Relaxed structures: Pnnm FeSe2(101) on Pmmm KAuO2(010)

1 cell of FeSe2(101) on 2 of KAuO2(010), with [010] along [001]; the film is strained by +1.5% and +1.1% in the plane and −0.4% along its normal. The learned potential PET-MAD placed the film on the substrate, for up to three pairs of terminations. DFT then relaxed up to 6 Å on each side of the interface, with the rest of the substrate held and the rest of the film rigid, and the same atoms of each slab alone.

The interface (14 Au, 16 Fe, 14 K, 28 O and 32 Se atoms), relaxed in r2SCAN+rVV10:
104
Lattice="0 5.8059 0 -6.0499 0 0 0 0 61.44" pbc="T T F"
K -6.045 5.803 6.861
O -4.54 1.58 8.38
O -1.503 1.58 8.384
Au -6.046 2.903 8.429
Au -3.022 2.902 8.37
O -4.539 4.225 8.383
O -1.505 4.225 8.387
K -3.022 0.001 10.031
K -6.047 0.001 10.215
O -4.537 1.575 11.915
O -1.513 1.575 11.914
Au -3.024 2.904 11.919
Au 0 2.904 11.915
O -4.538 4.232 11.914
O -1.513 4.232 11.914
K -3.025 0 13.665
K 0 0 13.665
O -4.537 1.568 15.424
O -1.512 1.568 15.424
Au -3.025 2.903 15.424
Au 0 2.903 15.424
O -4.537 4.238 15.424
O -1.512 4.238 15.424
K -3.025 0 17.184
K 0 0 17.184
O -4.537 1.568 18.944
O -1.512 1.568 18.944
Au -3.025 2.903 18.944
Au 0 2.903 18.944
O -4.537 4.238 18.944
O -1.512 4.238 18.944
K -3.025 0 20.703
K 0 0 20.703
O -4.537 1.568 22.463
O -1.512 1.568 22.463
Au -3.025 2.903 22.463
Au 0 2.903 22.463
O -4.537 4.238 22.463
O -1.512 4.238 22.463
K -3.025 0 24.223
K 0 0 24.223
O -4.585 1.59 25.962
O -1.557 1.589 25.978
Au -3.07 2.916 25.969
Au -0.046 2.916 25.975
O -4.584 4.243 25.963
O -1.557 4.243 25.976
K -3.118 0.02 27.649
K -0.101 0.031 27.867
Au -3.147 2.944 29.434
O -4.657 1.631 29.456
O -1.637 1.627 29.475
Au -0.125 2.945 29.482
O -4.656 4.257 29.47
O -1.638 4.26 29.45
K -3.173 0.052 30.934
Se -4.343 2.722 33.147
Se -1.313 4.035 33.159
Fe -5.279 4.745 33.849
Fe -2.244 2.02 33.865
Se -0.023 1.15 34.2
Se -3.043 5.617 34.242
Se -2.315 2.706 35.982
Se -5.336 4.061 35.975
Fe -0.167 1.936 36.541
Fe -3.188 4.836 36.546
Se -4.016 1.169 37.137
Se -0.987 5.602 37.134
Se -0.19 2.689 38.779
Se -3.217 4.082 38.776
Fe -4.043 1.934 39.379
Fe -1.022 4.837 39.378
Se -1.85 1.175 39.98
Se -4.873 5.589 39.977
Se -4.067 2.689 41.627
Se -1.043 4.082 41.624
Fe -1.87 1.934 42.227
Fe -4.898 4.837 42.226
Se -5.726 1.175 42.828
Se -2.7 5.589 42.825
Se -1.894 2.689 44.475
Se -4.92 4.082 44.472
Fe -5.746 1.934 45.075
Fe -2.725 4.837 45.074
Se -3.553 1.175 45.676
Se -0.527 5.589 45.673
Se -5.771 2.689 47.323
Se -2.747 4.082 47.32
Fe -3.573 1.934 47.923
Fe -0.552 4.837 47.922
Se -1.38 1.175 48.524
Se -4.404 5.589 48.521
Se -3.594 2.696 50.165
Se -0.569 4.068 50.162
Fe -1.399 1.931 50.768
Fe -4.426 4.833 50.768
Se -5.277 1.164 51.313
Se -2.252 5.6 51.314
Se -1.537 2.7 53.08
Se -4.56 4.061 53.077
Fe -5.35 1.842 53.439
Fe -2.326 4.922 53.44
Se -3.207 1.158 54.146
Se -0.179 5.602 54.144

The strained slab of Pnnm FeSe2(101) alone (16 Fe and 32 Se atoms), relaxed in r2SCAN+rVV10:
48
Lattice="0 5.8059 0 -6.0499 0 0 0 0 34.56" pbc="T T F"
Se -4.709 2.783 6.793
Se -1.684 4.111 6.792
Fe -2.606 2.079 7.485
Fe -5.631 4.815 7.485
Se -0.375 1.22 7.845
Se -3.4 5.674 7.845
Se -2.657 2.768 9.604
Se -5.682 4.126 9.604
Fe -0.503 1.999 10.168
Fe -3.529 4.895 10.167
Se -4.354 1.231 10.762
Se -1.329 5.663 10.762
Se -0.525 2.75 12.409
Se -3.551 4.143 12.405
Fe -4.378 1.995 13.008
Fe -1.356 4.898 13.007
Se -2.184 1.236 13.609
Se -5.208 5.65 13.607
Se -4.402 2.75 15.257
Se -1.378 4.143 15.253
Fe -2.204 1.995 15.856
Fe -5.233 4.898 15.855
Se -0.011 1.236 16.457
Se -3.035 5.65 16.455
Se -2.229 2.75 18.105
Se -5.255 4.143 18.101
Fe -0.031 1.995 18.704
Fe -3.06 4.898 18.703
Se -3.888 1.236 19.305
Se -0.862 5.65 19.303
Se -3.082 4.143 20.949
Se -0.056 2.75 20.953
Fe -3.908 1.995 21.552
Fe -0.887 4.898 21.551
Se -1.715 1.236 22.153
Se -4.739 5.65 22.151
Se -3.929 2.757 23.794
Se -0.904 4.13 23.791
Fe -1.734 1.992 24.397
Fe -4.761 4.894 24.397
Se -5.612 1.225 24.943
Se -2.587 5.661 24.943
Se -1.872 2.761 26.709
Se -4.895 4.122 26.706
Fe -5.685 1.903 27.069
Fe -2.661 4.983 27.069
Se -3.542 1.219 27.775
Se -0.513 5.663 27.773
